Relaxed structures from a DFT study of In on Ga's site at the antiphase boundary on (110) in GaP (F-43m); after sliding sideways from the ideal structure

They can include metastable forms, forms that only their symmetry keeps from distorting, and reference structures, such as a clean host or a free molecule. Many lattices were held, and may come from another functional. Learned potentials proposed many of the starting structures, and made any amorphous part.

A periodic cell with the fault and a point defect at one site (107 Ga, 1 In and 108 P atoms), relaxed in r2SCAN:
216
Lattice="0 10.9329 0 -11.5961 0 0 0 0 34.8195" pbc="T T T"
P -7.731 4.309 0.939
P -3.865 4.309 0.939
P 0 4.308 0.938
P -7.731 9.775 0.939
P -3.866 9.775 0.939
P 0 9.775 0.94
Ga -9.663 2.943 0.956
Ga -5.798 2.944 0.957
Ga -1.933 2.943 0.956
Ga -9.663 8.41 0.956
Ga -5.798 8.41 0.957
Ga -1.933 8.41 0.957
Ga -7.73 0.211 2.859
Ga -3.866 0.211 2.859
Ga 0 0.211 2.86
P -9.663 1.576 2.899
P -5.798 1.577 2.9
P -1.933 1.576 2.899
Ga -7.731 5.677 2.86
Ga -3.865 5.677 2.86
Ga 0 5.678 2.856
P -9.664 7.043 2.899
P -5.798 7.043 2.9
P -1.933 7.043 2.899
Ga -9.664 2.96 4.834
Ga -5.798 2.961 4.835
Ga -1.933 2.96 4.834
P -7.731 4.32 4.781
P -3.865 4.32 4.781
P 0 4.318 4.774
Ga -9.663 8.428 4.833
Ga -5.798 8.426 4.834
Ga -1.933 8.428 4.833
P -7.73 9.786 4.779
P -3.866 9.786 4.779
P 0 9.786 4.78
P -9.664 6.976 6.75
P -1.933 6.976 6.75
Ga -7.73 0.09 6.79
Ga -3.867 0.09 6.79
Ga 0 0.089 6.792
P -9.663 1.505 6.75
P -5.798 1.509 6.751
P -1.934 1.505 6.75
Ga -7.732 5.558 6.791
Ga -3.865 5.558 6.792
Ga 0 5.558 6.781
P -5.798 6.974 6.751
Ga -7.734 4.012 8.634
Ga -3.863 4.012 8.634
Ga 0 4.009 8.616
Ga -7.729 9.478 8.634
Ga -3.868 9.478 8.634
Ga 0 9.478 8.637
P -9.664 2.593 8.673
P -5.798 2.6 8.672
P -1.932 2.593 8.673
P -9.663 8.061 8.675
P -5.799 8.057 8.677
P -1.934 8.061 8.675
Ga -9.663 1.143 10.594
Ga -1.934 1.143 10.594
Ga -5.798 1.151 10.59
P -7.734 5.242 10.649
P -3.863 5.242 10.649
P 0 5.247 10.621
Ga -9.663 6.607 10.59
Ga -5.798 6.596 10.589
Ga -1.934 6.607 10.59
P -7.726 10.722 10.642
P -3.871 10.722 10.642
P 0 10.718 10.648
P -9.664 2.52 12.535
P -5.798 2.523 12.536
P -1.933 2.52 12.535
Ga 0 3.892 12.536
P -9.653 8.007 12.514
P -5.798 7.973 12.523
P -1.943 8.007 12.514
Ga -7.732 3.889 12.575
Ga -3.865 3.889 12.575
Ga -7.715 9.354 12.553
Ga -3.882 9.354 12.553
Ga 0 9.36 12.568
P 0 5.337 14.388
Ga -9.643 1.126 14.463
Ga -1.953 1.126 14.464
Ga -5.798 1.154 14.48
P -7.734 5.256 14.498
P -3.862 5.256 14.498
Ga -5.798 6.618 14.479
Ga -9.646 6.652 14.459
Ga -1.949 6.652 14.459
P -7.715 10.7 14.485
P -3.881 10.7 14.485
P 0 10.72 14.497
P -9.561 2.437 16.426
P -2.035 2.437 16.426
P -5.799 2.517 16.426
Ga -7.712 3.888 16.426
Ga -3.885 3.888 16.426
In 0 3.89 16.426
P -9.663 7.989 16.426
P -5.798 7.978 16.426
P -1.933 7.988 16.426
Ga -7.727 9.351 16.426
Ga -3.869 9.351 16.426
Ga 0 9.356 16.426
Ga -9.643 1.126 18.389
Ga -1.953 1.126 18.389
Ga -5.798 1.154 18.373
P -7.734 5.256 18.354
P -3.862 5.256 18.354
Ga -5.798 6.618 18.373
Ga -9.647 6.652 18.394
Ga -1.95 6.652 18.394
P -7.715 10.7 18.367
P -3.881 10.7 18.367
P 0 10.72 18.355
P 0 5.337 18.464
P -9.663 2.52 20.318
P -5.798 2.523 20.317
P -1.933 2.52 20.317
Ga -7.731 3.889 20.278
Ga -3.865 3.889 20.278
Ga 0 3.892 20.316
P -9.653 8.007 20.339
P -5.798 7.973 20.329
P -1.943 8.007 20.339
Ga -7.716 9.354 20.298
Ga -3.881 9.354 20.299
Ga 0 9.36 20.284
P -7.733 5.242 22.204
P -3.863 5.242 22.204
P 0 5.247 22.232
P -7.726 10.721 22.21
P -3.871 10.721 22.21
P 0 10.718 22.204
Ga -9.662 1.142 22.258
Ga -1.934 1.142 22.258
Ga -5.798 1.151 22.262
Ga -9.663 6.606 22.263
Ga -5.798 6.596 22.263
Ga -1.934 6.606 22.263
P -9.664 2.592 24.18
P -5.798 2.599 24.18
P -1.932 2.592 24.179
Ga -7.734 4.012 24.218
Ga -3.862 4.011 24.218
Ga 0 4.008 24.236
P -9.662 8.061 24.178
P -5.798 8.057 24.175
P -1.934 8.061 24.178
Ga -7.728 9.478 24.218
Ga -3.868 9.478 24.218
Ga 0 9.478 24.215
Ga -7.73 0.089 26.062
Ga -3.867 0.089 26.062
Ga 0 0.089 26.061
P -9.663 1.505 26.103
P -5.798 1.508 26.101
P -1.933 1.505 26.103
Ga -7.732 5.558 26.061
Ga -3.864 5.558 26.061
Ga 0 5.558 26.071
P -9.664 6.976 26.103
P -5.798 6.974 26.101
P -1.933 6.976 26.103
Ga -9.663 2.96 28.019
Ga -5.798 2.961 28.018
Ga -1.933 2.96 28.019
Ga -9.663 8.428 28.02
Ga -5.798 8.426 28.018
Ga -1.933 8.428 28.019
P -7.731 4.319 28.071
P -3.865 4.319 28.071
P 0 4.319 28.078
P -7.73 9.786 28.073
P -3.866 9.786 28.073
P 0 9.786 28.072
Ga -7.73 0.211 29.993
Ga -3.866 0.211 29.993
Ga 0 0.211 29.993
P -9.663 1.576 29.953
P -5.798 1.577 29.953
P -1.933 1.576 29.953
Ga -7.731 5.677 29.992
Ga -3.865 5.677 29.992
Ga 0 5.678 29.996
P -9.663 7.043 29.953
P -5.798 7.042 29.953
P -1.933 7.043 29.953
Ga -9.663 2.944 31.896
Ga -5.798 2.944 31.896
Ga -1.933 2.944 31.896
P -7.731 4.309 31.913
P -3.865 4.309 31.913
P 0 4.308 31.915
Ga -9.663 8.411 31.896
Ga -5.798 8.41 31.896
Ga -1.933 8.411 31.896
P -7.73 9.775 31.913
P -3.866 9.775 31.913
P 0 9.775 31.913
Ga -7.73 0.21 33.836
Ga -3.866 0.21 33.836
Ga 0 0.21 33.836
P -9.663 1.577 33.836
P -5.798 1.578 33.836
P -1.933 1.577 33.836
Ga -7.731 5.677 33.836
Ga -3.865 5.677 33.836
Ga 0 5.677 33.836
P -9.663 7.044 33.836
P -5.798 7.043 33.836
P -1.933 7.044 33.836
